Relaxed structures from a DFT study of interstitial H in amorphous In-Ga-Zn oxide (In:Ga:Zn = 3:1:2)

They can include metastable forms and reference structures, such as a clean host or a free molecule. Learned potentials proposed many of the starting structures, and made any amorphous part.

A periodic cell (Ga12HIn36O96Zn24, charge +1), relaxed in HSE06:
169
Lattice="13.0442 0 0 0 13.0442 0 0 0 13.0442" pbc="T T T"
O 11.744 9.98 0.111
O 3.343 0.076 0.162
O 5.931 1.48 0.178
O 8.917 9.638 0.21
O 8.876 1.737 0.646
In 2.243 11.336 0.554
O 1.228 8.004 0.746
Ga 12.161 1.408 0.821
In 7.545 0.163 0.867
O 0.892 1.73 0.913
O 9.6 4.259 1.04
O 8.234 6.876 1.06
In 10.257 11.215 1.068
O 6.292 4.427 1.203
O 11.719 12.745 1.246
O 3.682 5.673 1.283
Ga 7.959 8.632 1.407
O 6.108 8.996 1.429
O 3.479 2.451 1.567
O 4.209 11.268 1.59
Zn 5.276 7.076 1.652
In 10.121 6.133 1.811
In 12.779 9.07 1.807
In 4.502 0.545 1.87
Ga 9.496 2.734 2.076
Zn 4.442 4.042 2.136
O 8.662 11.974 2.106
In 2.238 6.948 2.228
O 11.335 2.356 2.286
O 1.176 11.031 2.323
O 11.21 7.774 2.522
O 6.349 0.329 2.687
In 1.874 1.864 2.793
O 11.356 10.405 2.787
O 3.864 8.067 2.916
In 4.694 9.944 3.011
In 7.229 4.809 3.052
O 8.479 9.085 3.102
In 12.435 12.125 3.104
O 11.637 5.224 3.18
O 8.318 2.88 3.448
O 0.935 3.571 3.416
Ga 12.134 3.528 3.492
O 5.987 6.572 3.469
O 0.835 8.068 3.465
O 8.844 5.925 3.628
O 5.583 3.564 3.685
O 0.741 0.451 3.83
O 3.41 0.63 3.788
O 2.794 5.661 3.873
In 7.902 11.453 3.902
Zn 2.271 12.027 3.885
Zn 10.289 9.22 3.962
In 6.722 1.681 4.221
In 12.297 6.883 4.195
In 7.046 8.169 4.31
O 6.258 10.244 4.298
O 3.372 10.509 4.524
Zn 1.855 9.221 4.728
Ga 1.739 4.495 4.803
O 11.37 12.716 4.783
In 4.119 6.95 4.892
O 7.782 0.085 5.118
H 8.366 3.601 5.118
O 11.935 2.981 5.241
O 9.238 10.519 5.291
Zn 4.787 3.923 5.409
O 11.477 8.405 5.363
Zn 8.952 5.925 5.548
O 2.898 3.306 5.58
In 12.568 1.085 5.7
O 0.411 5.506 5.696
O 0.956 10.742 5.708
O 7.913 4.152 5.785
O 2.591 7.936 5.935
O 5.426 8.295 5.872
O 5.576 2.125 6.013
O 8.041 7.66 6.01
In 3.431 1.323 6.1
In 4.633 10.264 6.259
O 4.932 5.587 6.412
In 10.355 12.059 6.408
O 1.356 0.642 6.535
Zn 12.007 4.363 6.595
Zn 12.635 9.661 6.579
O 10.519 5.712 6.705
O 3.618 12.207 6.701
Zn 1.264 6.93 6.891
Ga 1.738 11.892 6.903
Zn 7.396 12.593 6.919
In 8.265 9.641 7
Zn 11.052 7.542 7.155
O 6.408 10.974 7.166
O 11.131 0.791 7.343
In 7.065 3.05 7.377
In 6.356 7.06 7.423
O 12.89 8.046 7.67
O 11.857 11.094 7.673
O 7.878 1.177 7.809
O 9.07 11.451 7.91
O 9.815 8.652 8.087
Zn 10.046 2.12 8.171
Zn 4.037 5.346 8.177
O 3.587 1.516 8.261
O 8.084 6.112 8.256
O 4.064 9.771 8.295
O 11.416 3.779 8.383
Ga 9.86 5.072 8.386
O 2.29 6.414 8.43
O 8.782 3.573 8.614
O 7.165 8.708 8.602
Zn 3.712 12.705 8.636
O 1.6 11.847 8.744
O 5.945 4.061 8.787
Zn 3.305 8.055 8.825
Zn 12.56 12.655 8.779
O 4.988 6.944 9.092
O 3.072 4 9.205
In 5.866 10.354 9.23
In 10.501 10.355 9.185
O 0.069 1.33 9.364
Ga 8.678 7.64 9.419
In 1.942 2.118 9.45
O 10.253 6.427 9.636
Zn 0.111 8.127 9.596
In 7.744 0.636 9.773
Zn 7.404 4.912 9.826
In 4.678 2.942 10.002
O 7.279 11.732 9.978
In 1.691 5.35 10.177
O 1.914 8.752 10.174
O 4.286 11.802 10.219
In 12.123 2.874 10.279
O 6.014 1.428 10.44
In 2.449 10.727 10.369
O 11.362 12.052 10.382
O 9.492 1.482 10.454
O 12.983 6.406 10.517
O 11.884 9.324 10.471
O 9.159 9.273 10.567
O 0.949 3.51 10.768
O 7.663 6.674 10.786
Zn 5.887 7.521 10.763
O 3.255 1.644 11.06
Ga 11.322 5.941 11.093
O 10.885 4.176 11.221
O 6.1 9.449 11.202
Ga 10.461 0.223 11.43
Zn 12.537 10.854 11.546
O 2.82 6.343 11.591
In 7.922 10.668 11.623
In 4.872 0.215 11.696
O 7.599 4.004 11.755
O 1.193 11.563 11.818
O 4.767 3.961 11.903
Zn 2.133 8.107 12.073
In 10.518 8.665 12.057
O 11.428 1.642 12.179
In 9.453 3.134 12.211
O 3.22 9.828 12.39
O 9.279 12.222 12.38
Ga 4.156 5.581 12.521
Zn 7.439 5.947 12.636
O 5.545 6.793 12.64
O 10.81 6.764 12.65
O 6.364 11.856 12.704
Zn 2.437 1.859 12.801
Ga 6.231 3.255 12.826
In 5.162 10.122 12.961

A periodic cell (Ga12HIn36O96Zn24, charge +1), relaxed in r2SCAN:
169
Lattice="13.0442 0 0 0 13.0442 0 0 0 13.0442" pbc="T T T"
O 11.783 10.02 0.041
O 3.326 0.15 0.139
O 8.969 9.616 0.207
O 5.931 1.464 0.285
In 2.229 11.405 0.493
O 8.92 1.723 0.631
O 1.221 7.913 0.669
In 7.587 0.152 0.896
O 0.902 1.616 0.923
Ga 12.175 1.308 0.994
O 9.589 4.261 1.025
O 6.323 4.394 0.972
O 8.233 6.824 1.071
In 10.34 11.197 1.138
O 3.672 5.681 1.23
O 3.439 2.535 1.433
Ga 7.971 8.6 1.36
O 6.123 9.003 1.438
O 11.787 12.685 1.471
Zn 5.256 7.105 1.635
O 4.211 11.319 1.615
In 10.205 6.149 1.741
In 12.845 9.118 1.741
In 4.563 0.644 1.81
Zn 4.502 4.037 2.004
Ga 9.541 2.716 2.057
O 8.713 11.964 2.131
In 2.228 6.944 2.191
O 1.117 10.858 2.166
O 11.361 2.367 2.35
O 11.247 7.809 2.483
In 1.904 1.84 2.736
O 6.388 0.225 2.758
In 7.341 4.783 2.795
O 11.423 10.388 2.85
O 3.87 8.083 2.915
O 11.777 5.271 3.069
O 8.503 9.047 3.051
In 4.703 9.991 3.053
In 12.641 12.012 3.278
O 8.377 2.883 3.424
O 5.993 6.489 3.404
O 0.962 3.496 3.502
O 5.67 3.566 3.499
Ga 12.154 3.579 3.508
O 0.88 8.116 3.464
O 8.916 5.863 3.558
O 3.604 0.944 3.77
O 2.725 5.686 3.859
Zn 10.308 9.192 3.91
In 7.868 11.384 3.869
O 0.953 0.386 4.042
In 6.897 1.639 4.203
In 12.325 6.93 4.176
In 7.086 8.07 4.238
Zn 2.683 12.322 4.35
O 6.293 10.132 4.356
O 3.401 10.518 4.614
Zn 1.768 9.366 4.668
Ga 1.706 4.528 4.832
In 4.065 6.958 4.84
O 11.347 12.776 4.774
Zn 5.514 4.286 5.245
O 9.277 10.449 5.201
O 7.917 13.024 5.232
O 11.891 3.109 5.268
O 11.481 8.433 5.363
Zn 8.917 5.733 5.46
In 12.397 1.194 5.739
O 0.424 5.635 5.709
O 0.876 10.79 5.792
O 5.752 2.296 5.88
O 8.115 7.562 5.931
O 5.491 8.132 5.891
In 3.746 1.651 5.987
O 2.658 3.46 5.983
O 2.683 8.181 5.973
O 7.286 4.764 6.072
O 3.166 12.681 6.242
In 10.052 12.205 6.278
O 4.639 5.554 6.398
In 4.346 9.822 6.449
Zn 12.479 9.758 6.596
Zn 12.064 4.473 6.653
O 10.468 5.729 6.654
Zn 1.323 7.107 6.906
In 8.397 9.443 6.871
Ga 1.538 12.066 6.946
Zn 7.166 12.533 6.987
Zn 11.092 7.51 7.113
O 0.662 0.625 7.22
In 6.442 6.725 7.27
O 10.85 0.9 7.378
In 7.098 3.166 7.441
O 5.6 11.422 7.369
Zn 3.219 4.707 7.494
O 11.644 11.22 7.601
O 12.898 8.116 7.669
O 8.772 11.377 7.731
O 7.474 1.177 7.874
O 3.913 1.43 8.149
O 9.873 8.613 8.101
Zn 4.17 12.533 8.241
O 11.467 3.933 8.4
Ga 9.911 5.133 8.401
O 2.29 6.243 8.37
O 8.137 6.156 8.379
O 7.126 8.739 8.447
Zn 10.28 2.34 8.492
O 4.019 9.527 8.534
Zn 12.143 13.009 8.62
O 8.797 3.62 8.679
O 2.136 12.048 8.709
O 5.876 4.144 8.876
O 2.636 3.632 9.046
In 1.973 1.353 9.113
Zn 3.29 7.779 9.057
In 10.434 10.401 9.144
O 5.148 6.871 9.208
H 5.033 5.91 9.322
In 5.946 10.357 9.265
Ga 8.688 7.664 9.461
Zn 0.09 8.071 9.607
O 0.018 1.332 9.726
O 10.305 6.45 9.699
In 7.68 0.767 9.838
In 4.503 2.89 9.846
Zn 7.443 4.911 9.887
O 7.396 11.801 9.998
O 1.875 8.723 10.177
O 4.477 11.798 10.172
In 1.728 5.147 10.251
In 2.64 10.684 10.285
O 11.302 12.082 10.308
O 11.872 9.328 10.406
O 9.516 1.528 10.496
O 0.019 6.304 10.487
O 9.14 9.3 10.537
O 6.073 1.69 10.733
O 3.208 1.499 10.88
O 7.732 6.703 10.881
Zn 6.014 7.59 10.917
In 12.626 2.786 11.053
Ga 11.39 5.89 11.097
O 6.17 9.481 11.243
O 11.074 4.098 11.302
Ga 10.459 0.215 11.441
O 2.981 6.412 11.364
Zn 12.604 10.848 11.42
In 4.832 0.222 11.666
O 1.315 3.612 11.688
O 7.642 3.988 11.682
In 7.969 10.723 11.668
O 1.26 11.55 11.668
O 4.673 3.941 11.787
Zn 2.14 8.098 12.04
In 10.548 8.668 12.022
In 9.485 3.131 12.182
O 11.445 1.543 12.346
O 3.253 9.83 12.358
Ga 4.159 5.578 12.471
O 9.337 12.226 12.453
Ga 6.19 3.142 12.577
O 10.875 6.758 12.644
Zn 2.407 2.134 12.658
Zn 7.406 5.833 12.695
O 5.547 6.794 12.67
O 6.4 11.879 12.722
In 5.172 10.173 12.995

A periodic cell (Ga12HIn36O96Zn24, charge +1), relaxed in HSE06:
169
Lattice="13.0442 0 0 0 13.0442 0 0 0 13.0442" pbc="T T T"
O 11.767 10.017 0.046
O 3.344 0.137 0.152
O 8.966 9.614 0.197
O 5.928 1.478 0.259
In 2.254 11.392 0.491
O 8.916 1.721 0.621
O 1.241 7.928 0.687
In 7.574 0.162 0.897
O 0.887 1.612 0.933
Ga 12.161 1.308 0.994
O 9.618 4.254 1.001
O 6.324 4.411 0.999
O 8.267 6.833 1.056
In 10.324 11.195 1.135
O 3.681 5.707 1.239
O 3.426 2.546 1.44
Ga 7.981 8.599 1.36
O 6.135 8.997 1.425
O 11.741 12.699 1.485
Zn 5.274 7.108 1.641
O 4.215 11.295 1.614
In 10.211 6.136 1.745
In 12.848 9.122 1.733
In 4.558 0.679 1.8
Ga 9.536 2.725 2.042
Zn 4.482 4.054 2.027
O 1.095 10.87 2.128
O 8.676 11.938 2.111
In 2.247 6.973 2.204
O 11.355 2.378 2.342
O 11.271 7.792 2.465
O 6.372 0.279 2.728
In 1.891 1.829 2.735
In 7.328 4.777 2.821
O 11.419 10.386 2.833
O 3.885 8.092 2.939
O 11.794 5.27 3.074
O 8.517 9.017 3.052
In 4.7 9.996 3.061
In 12.625 12.014 3.252
O 8.356 2.867 3.395
O 6.015 6.508 3.414
O 0.976 3.486 3.512
O 5.659 3.586 3.514
Ga 12.168 3.576 3.499
O 8.934 5.808 3.542
O 0.889 8.128 3.465
O 3.585 0.946 3.749
O 2.729 5.706 3.866
Zn 10.32 9.183 3.905
In 7.893 11.385 3.875
O 0.936 0.367 4.019
In 6.887 1.643 4.202
In 12.344 6.934 4.154
In 7.074 8.1 4.237
O 6.311 10.143 4.313
Zn 2.681 12.33 4.354
O 3.419 10.524 4.633
Zn 1.783 9.363 4.693
Ga 1.717 4.534 4.828
O 11.355 12.738 4.791
In 4.068 6.97 4.855
O 11.905 3.08 5.249
O 9.273 10.44 5.204
O 7.88 13.024 5.203
Zn 5.522 4.289 5.269
O 11.498 8.417 5.352
Zn 8.897 5.732 5.451
In 12.373 1.172 5.741
O 0.426 5.629 5.695
O 0.905 10.773 5.838
O 5.739 2.285 5.877
O 8.092 7.571 5.921
O 5.484 8.163 5.887
In 3.741 1.666 6
O 2.692 3.486 5.979
O 2.686 8.169 5.985
O 7.302 4.722 6.07
O 3.147 12.718 6.236
In 10.079 12.164 6.299
O 4.665 5.587 6.408
In 4.343 9.83 6.463
Zn 12.037 4.465 6.617
O 10.454 5.733 6.643
Zn 12.498 9.746 6.611
Zn 1.315 7.091 6.911
In 8.407 9.437 6.879
Ga 1.543 12.08 6.959
Zn 7.172 12.538 6.974
Zn 11.091 7.507 7.101
O 0.629 0.609 7.22
In 6.438 6.766 7.274
O 10.836 0.882 7.375
O 5.589 11.435 7.375
In 7.085 3.161 7.451
Zn 3.238 4.721 7.511
O 11.629 11.194 7.612
O 12.894 8.104 7.677
O 8.762 11.369 7.71
O 7.485 1.183 7.871
O 9.873 8.609 8.103
O 3.885 1.437 8.158
Zn 4.167 12.542 8.258
O 11.432 3.922 8.359
Ga 9.898 5.125 8.38
O 2.293 6.247 8.378
O 8.12 6.166 8.363
O 7.124 8.752 8.437
Zn 10.253 2.339 8.469
O 4.028 9.537 8.531
Zn 12.14 13.021 8.627
O 8.776 3.629 8.682
O 2.141 12.058 8.719
O 5.864 4.128 8.881
In 1.98 1.361 9.14
O 2.655 3.649 9.074
Zn 3.292 7.788 9.054
O 5.152 6.88 9.211
In 10.452 10.377 9.159
H 5.046 5.922 9.316
In 5.948 10.367 9.265
Ga 8.694 7.652 9.457
Zn 0.101 8.065 9.618
O 0.03 1.361 9.719
O 10.291 6.426 9.686
In 7.665 0.75 9.827
In 4.503 2.89 9.869
Zn 7.438 4.905 9.881
O 7.406 11.789 9.994
O 1.887 8.734 10.184
O 4.473 11.796 10.185
In 1.732 5.151 10.263
In 2.645 10.69 10.294
O 11.302 12.082 10.306
O 11.876 9.322 10.419
O 9.488 1.511 10.503
O 0.01 6.278 10.462
O 9.151 9.293 10.538
O 6.046 1.645 10.686
O 3.2 1.507 10.899
O 7.734 6.695 10.867
Zn 6.029 7.601 10.923
In 12.622 2.777 11.073
Ga 11.383 5.875 11.081
O 6.178 9.495 11.242
O 11.067 4.079 11.29
Ga 10.445 0.21 11.436
O 2.97 6.402 11.387
Zn 12.598 10.85 11.437
In 4.825 0.226 11.667
O 1.296 3.617 11.687
O 7.634 3.979 11.694
In 7.974 10.723 11.664
O 1.271 11.519 11.681
O 4.678 3.945 11.805
In 10.547 8.665 12.028
Zn 2.165 8.109 12.051
In 9.475 3.126 12.172
O 11.449 1.525 12.338
O 3.283 9.836 12.36
O 9.345 12.21 12.447
Ga 4.165 5.584 12.482
Ga 6.188 3.172 12.617
O 10.883 6.758 12.618
Zn 2.398 2.156 12.67
Zn 7.422 5.844 12.694
O 5.558 6.787 12.664
O 6.408 11.888 12.718
In 5.193 10.184 13.002

A periodic cell (Ga12HIn36O96Zn24, charge +1), relaxed in r2SCAN:
169
Lattice="13.0442 0 0 0 13.0442 0 0 0 13.0442" pbc="T T T"
O 11.795 9.989 0.072
O 3.362 0.093 0.207
O 8.95 9.597 0.22
O 5.944 1.474 0.297
In 2.257 11.344 0.535
O 8.912 1.701 0.587
O 1.27 8.01 0.734
Ga 12.189 1.404 0.79
In 7.576 0.147 0.883
O 0.918 1.734 0.9
O 9.738 4.212 0.912
O 8.365 6.806 1.033
In 10.287 11.194 1.043
O 11.746 12.734 1.205
O 6.364 4.449 1.286
O 3.713 5.675 1.302
Ga 8.015 8.55 1.41
In 10.342 6.087 1.549
O 6.166 8.943 1.472
O 3.502 2.46 1.56
O 4.238 11.262 1.579
Zn 5.337 7.011 1.7
In 12.824 9.103 1.795
In 4.562 0.561 1.925
Ga 9.532 2.732 1.996
Zn 4.473 4.045 2.132
O 8.663 11.891 2.092
In 2.249 6.946 2.232
O 11.36 2.316 2.272
O 1.168 11.011 2.306
O 11.263 7.755 2.414
O 6.423 0.264 2.808
In 1.901 1.861 2.786
O 11.346 10.399 2.788
O 3.904 8.039 2.952
In 4.659 9.948 3.025
O 11.711 5.211 3.053
O 8.554 8.731 3.15
In 12.427 12.135 3.095
O 8.33 2.877 3.327
In 7.224 4.73 3.319
O 0.953 3.553 3.439
Ga 12.146 3.514 3.462
O 6.054 6.547 3.517
H 8.831 6.858 3.467
O 0.843 8.083 3.471
O 5.498 3.479 3.692
O 9.001 5.925 3.699
O 0.755 0.444 3.831
O 3.426 0.625 3.81
O 2.775 5.677 3.89
In 7.804 11.642 3.907
Zn 2.241 12.04 3.915
Zn 10.247 9.303 3.993
In 12.256 6.889 4.144
In 6.804 1.753 4.293
O 6.256 10.308 4.274
In 6.931 8.272 4.368
O 3.331 10.518 4.529
Zn 1.793 9.251 4.735
O 11.334 12.769 4.743
Ga 1.737 4.497 4.825
In 4.055 6.974 4.939
O 7.921 0.182 5.226
O 11.907 3.01 5.218
O 9.154 10.557 5.231
O 11.452 8.44 5.318
Zn 4.834 3.954 5.447
O 2.909 3.359 5.646
O 7.475 4.365 5.63
In 12.561 1.114 5.691
O 0.386 5.542 5.669
O 0.911 10.809 5.67
Zn 8.749 5.82 5.773
O 5.363 8.35 5.904
O 5.555 2.098 6.035
O 7.984 7.675 6.021
O 2.558 8.02 5.988
In 3.454 1.351 6.092
In 4.527 10.276 6.321
In 10.253 12.144 6.348
O 4.855 5.635 6.445
O 1.358 0.694 6.542
Zn 12.591 9.702 6.538
Zn 12.007 4.398 6.56
O 10.49 5.728 6.678
O 3.585 12.212 6.725
Zn 1.23 6.949 6.885
Ga 1.696 11.934 6.905
In 8.216 9.676 6.981
Zn 7.325 12.643 6.977
Zn 11.012 7.566 7.098
O 6.344 11.014 7.173
O 11.108 0.826 7.325
In 7.085 3.171 7.29
In 6.325 7.049 7.436
O 12.852 8.081 7.63
O 11.807 11.141 7.608
O 7.828 1.247 7.813
O 9.017 11.496 7.889
O 9.789 8.686 8.043
Zn 10.029 2.147 8.111
Zn 4.016 5.326 8.192
O 8.093 6.126 8.25
O 3.631 1.528 8.273
O 11.469 3.825 8.352
Ga 9.923 5.091 8.398
O 2.269 6.401 8.411
O 4.002 9.778 8.379
O 8.821 3.602 8.536
O 7.137 8.724 8.604
Zn 3.746 12.727 8.642
O 1.552 11.843 8.739
Zn 12.554 12.65 8.742
O 5.962 4.085 8.807
Zn 3.288 8.022 8.849
O 4.974 6.935 9.129
In 10.485 10.388 9.143
O 3.097 3.995 9.245
O 0.082 1.317 9.316
In 5.854 10.366 9.259
Ga 8.674 7.667 9.404
In 1.964 2.102 9.459
Zn 0.109 8.139 9.547
O 10.288 6.495 9.593
In 7.742 0.657 9.765
Zn 7.395 4.945 9.835
In 4.723 2.944 10.039
O 7.286 11.741 9.99
In 12.129 2.855 10.235
In 1.704 5.335 10.185
O 1.895 8.728 10.177
O 4.314 11.825 10.216
In 2.481 10.706 10.321
O 11.374 12.06 10.348
O 9.513 1.494 10.437
O 11.895 9.345 10.421
O 13.011 6.418 10.468
O 9.164 9.281 10.545
O 6.072 1.463 10.572
O 0.95 3.489 10.791
O 7.696 6.68 10.798
Zn 5.9 7.502 10.784
Ga 11.357 5.931 11.011
O 3.283 1.632 11.074
O 10.845 4.187 11.097
O 6.122 9.429 11.219
Ga 10.481 0.219 11.417
Zn 12.58 10.861 11.494
O 2.851 6.348 11.588
In 7.933 10.659 11.636
In 4.89 0.201 11.744
O 7.583 4.003 11.764
O 1.226 11.585 11.778
O 4.774 3.936 11.973
In 10.555 8.678 12.017
O 11.46 1.646 12.142
In 9.452 3.095 12.118
Zn 2.152 8.111 12.063
O 3.246 9.823 12.367
O 9.306 12.204 12.368
Ga 4.177 5.582 12.533
O 10.915 6.764 12.581
Zn 7.458 5.895 12.669
O 5.587 6.78 12.663
O 6.382 11.84 12.729
Zn 2.476 1.878 12.81
Ga 6.254 3.26 12.915
In 5.193 10.07 12.997

A periodic cell (Ga12HIn36O96Zn24, charge +1), relaxed in HSE06:
169
Lattice="13.0442 0 0 0 13.0442 0 0 0 13.0442" pbc="T T T"
O 11.775 9.986 0.083
O 3.374 0.079 0.21
O 8.943 9.602 0.217
O 5.942 1.482 0.275
In 2.28 11.329 0.542
O 8.894 1.709 0.592
O 1.286 8.023 0.748
Ga 12.172 1.401 0.796
In 7.561 0.156 0.89
O 0.901 1.722 0.906
O 9.749 4.21 0.911
O 8.388 6.813 1.014
In 10.272 11.194 1.051
O 11.72 12.736 1.225
O 6.355 4.445 1.304
O 3.719 5.696 1.306
Ga 8.022 8.547 1.41
In 10.351 6.084 1.53
O 6.173 8.937 1.458
O 3.486 2.459 1.565
O 4.247 11.245 1.581
Zn 5.347 7.011 1.704
In 12.821 9.094 1.786
In 4.552 0.575 1.918
Ga 9.517 2.739 1.999
Zn 4.465 4.045 2.131
O 8.644 11.893 2.091
In 2.266 6.966 2.241
O 11.346 2.327 2.268
O 1.175 11.016 2.295
O 11.288 7.734 2.388
O 6.403 0.295 2.785
In 1.883 1.854 2.782
O 11.35 10.389 2.777
O 3.91 8.049 2.969
In 4.668 9.948 3.03
O 11.698 5.212 3.066
O 8.563 8.705 3.149
In 12.431 12.12 3.084
O 8.308 2.877 3.321
In 7.211 4.727 3.335
O 0.952 3.55 3.428
Ga 12.146 3.517 3.454
O 6.063 6.555 3.52
H 8.818 6.841 3.463
O 0.844 8.084 3.464
O 5.49 3.489 3.7
O 8.974 5.913 3.71
O 0.74 0.437 3.814
O 3.408 0.625 3.776
O 2.774 5.689 3.891
In 7.816 11.648 3.912
Zn 2.254 12.04 3.897
Zn 10.248 9.308 4
In 12.264 6.893 4.124
O 6.283 10.301 4.239
In 6.775 1.763 4.283
In 6.937 8.271 4.365
O 3.354 10.522 4.537
Zn 1.818 9.243 4.738
Ga 1.734 4.499 4.81
O 11.361 12.72 4.756
In 4.055 6.978 4.947
O 7.868 0.194 5.2
O 11.922 2.99 5.204
O 9.155 10.568 5.236
O 11.459 8.421 5.31
Zn 4.821 3.957 5.456
O 2.896 3.355 5.635
O 7.466 4.344 5.641
In 12.559 1.097 5.672
O 0.385 5.53 5.661
O 0.932 10.778 5.696
Zn 8.725 5.818 5.786
O 5.36 8.364 5.89
O 5.537 2.1 6.036
O 7.973 7.695 6.022
O 2.549 7.992 5.983
In 3.435 1.365 6.118
In 4.554 10.298 6.321
O 4.856 5.649 6.448
In 10.308 12.102 6.37
O 1.349 0.669 6.514
Zn 11.991 4.385 6.54
Zn 12.614 9.683 6.56
O 10.479 5.717 6.68
O 3.591 12.224 6.719
Zn 1.226 6.929 6.892
Ga 1.71 11.926 6.902
In 8.227 9.677 6.986
Zn 7.361 12.644 6.965
Zn 11.01 7.557 7.09
O 6.368 11.015 7.165
O 11.113 0.815 7.305
In 7.071 3.162 7.293
In 6.318 7.079 7.434
O 12.848 8.062 7.64
O 11.826 11.123 7.635
O 7.836 1.25 7.822
O 9.044 11.479 7.881
O 9.793 8.682 8.047
Zn 10.012 2.137 8.081
Zn 4.025 5.344 8.208
O 8.078 6.138 8.229
O 3.58 1.532 8.279
O 11.451 3.8 8.342
Ga 9.924 5.075 8.39
O 2.273 6.41 8.425
O 4.038 9.79 8.361
O 8.808 3.606 8.526
O 7.145 8.737 8.602
O 1.58 11.841 8.74
Zn 3.704 12.731 8.65
O 5.961 4.062 8.816
Zn 3.294 8.043 8.839
Zn 12.568 12.655 8.766
O 4.982 6.956 9.121
In 10.495 10.375 9.153
O 0.092 1.33 9.332
O 3.109 4.012 9.272
In 5.868 10.379 9.255
Ga 8.674 7.661 9.389
In 1.962 2.132 9.484
O 10.272 6.467 9.59
Zn 0.115 8.144 9.56
In 7.722 0.67 9.77
Zn 7.399 4.946 9.811
O 7.297 11.75 9.983
In 4.718 2.96 10.067
In 12.127 2.863 10.224
In 1.709 5.355 10.192
O 1.91 8.748 10.179
O 4.303 11.829 10.223
In 2.484 10.716 10.344
O 11.892 9.345 10.434
O 11.37 12.06 10.356
O 6.034 1.443 10.537
O 9.482 1.484 10.46
O 13.004 6.413 10.46
O 9.17 9.284 10.549
O 0.933 3.521 10.762
O 7.696 6.677 10.777
Zn 5.916 7.523 10.782
Ga 11.353 5.926 11.004
O 3.273 1.647 11.088
O 10.853 4.177 11.107
O 6.13 9.453 11.217
Ga 10.468 0.217 11.419
Zn 12.565 10.866 11.516
O 2.846 6.345 11.605
In 7.94 10.67 11.628
In 4.882 0.206 11.742
O 7.593 3.999 11.778
O 1.23 11.549 11.803
O 4.785 3.947 11.985
In 10.547 8.684 12.022
O 11.449 1.637 12.147
In 9.455 3.092 12.126
Zn 2.174 8.12 12.072
O 3.274 9.827 12.377
O 9.313 12.192 12.373
Ga 4.184 5.59 12.541
O 10.913 6.772 12.564
Zn 7.469 5.907 12.65
O 5.596 6.777 12.651
O 6.387 11.853 12.722
Zn 2.473 1.869 12.831
Ga 6.263 3.271 12.927
In 5.214 10.085 13
